Relaxed structures: BiGaO3/NaSbO3 on NdGaO3(001)

Each layer is strained to the substrate's lattice, and an alloy is one ordered cell. In a superlattice, the layers' middles were held while the interfaces relaxed.

A superlattice of the two layers (Bi11Ga11Na13O72Sb13), relaxed in r2SCAN:
120
Lattice="5.47 0 0 0 5.47 0 0 0 46.2454" pbc="T T T"
O 3.887 1.236 0.411
O 4.288 3.94 0.394
O 0.425 0.151 1.927
Bi 5.414 2.449 1.945
O 2.309 2.869 1.935
Bi 2.745 5.266 1.968
O 3.891 1.191 3.559
O 4.318 3.907 3.593
Ga 2.752 2.754 3.922
Ga 5.459 5.469 3.885
O 1.145 1.603 4.208
O 1.61 4.342 4.202
Bi 2.695 0.221 5.839
O 3.201 2.625 5.846
Bi 0.032 2.959 5.818
O 5.012 5.366 5.834
O 1.111 1.607 7.435
O 1.624 4.342 7.435
Ga 0 0 7.766
Ga 2.735 2.735 7.766
O 3.846 1.128 8.097
O 4.359 3.863 8.097
O 0.468 0.113 9.708
Bi 5.434 2.514 9.708
O 2.267 2.848 9.708
Bi 2.771 5.249 9.708
O 3.846 1.128 11.318
O 4.359 3.863 11.318
Ga 0 0 11.649
Ga 2.735 2.735 11.649
O 1.111 1.607 11.98
O 1.624 4.342 11.98
Bi 2.699 0.221 13.591
O 3.203 2.622 13.591
Bi 0.036 2.956 13.591
O 5.002 5.357 13.591
O 1.088 1.618 15.205
O 1.618 4.347 15.198
Ga 2.741 2.744 15.529
Ga 5.458 5.458 15.517
O 3.808 1.102 15.837
O 4.332 3.88 15.854
O 0.46 0.127 17.441
Bi 2.776 5.267 17.444
Bi 0.011 2.47 17.481
O 2.296 2.834 17.455
O 3.898 1.156 19.019
O 4.362 3.836 19.198
Ga 0.008 0.022 19.414
Ga 2.729 2.706 19.409
O 1.082 1.621 19.597
O 1.512 4.253 19.749
Bi 0.074 3.016 21.075
Na 2.703 0.168 21.186
O 3.148 2.575 21.377
O 5.023 5.371 21.395
O 1.593 4.299 22.904
O 1.156 1.576 22.97
Sb 5.465 0.004 23.303
Sb 2.767 2.716 23.294
O 4.356 3.863 23.646
O 3.893 1.146 23.701
O 0.51 0.104 25.203
Na 5.445 2.533 25.222
O 2.256 2.872 25.198
Na 2.787 5.263 25.223
O 3.879 1.143 26.765
O 4.343 3.879 26.763
Sb 2.743 2.734 27.11
Sb 0.009 5.467 27.113
O 1.138 1.595 27.45
O 1.611 4.327 27.462
Na 2.699 0.198 29.028
O 3.225 2.609 29.019
Na 0.045 2.932 29.024
O 4.988 5.346 29.018
O 1.131 1.595 30.585
O 1.604 4.33 30.585
Sb 0 0 30.929
Sb 2.735 2.735 30.929
O 3.866 1.14 31.274
O 4.339 3.875 31.274
O 0.482 0.122 32.844
Na 5.429 2.538 32.844
O 2.253 2.857 32.844
Na 2.776 5.273 32.844
O 3.866 1.14 34.414
O 4.339 3.875 34.414
Sb 0 0 34.758
Sb 2.735 2.735 34.758
O 1.131 1.595 35.103
O 1.604 4.33 35.103
Na 2.694 0.197 36.673
O 3.217 2.613 36.673
Na 0.041 2.932 36.673
O 4.988 5.348 36.673
O 1.13 1.585 38.235
O 1.599 4.323 38.233
Sb 2.731 2.729 38.58
Sb 5.469 5.463 38.592
O 3.864 1.135 38.928
O 4.334 3.869 38.928
O 0.482 0.11 40.508
Na 5.42 2.52 40.494
O 2.234 2.851 40.482
Na 2.774 5.262 40.494
O 3.864 1.13 42.049
O 4.331 3.857 42.05
Sb 2.732 2.718 42.381
Sb 5.464 5.453 42.433
O 1.146 1.575 42.764
O 1.605 4.298 42.765
Na 2.729 0.171 44.279
O 3.22 2.582 44.303
Na 0.02 2.926 44.288
O 5.009 5.329 44.316
O 1.048 1.733 46.037
O 1.717 4.465 46.032
Ga 0.041 5.468 46.123
Sb 2.705 2.774 46.165
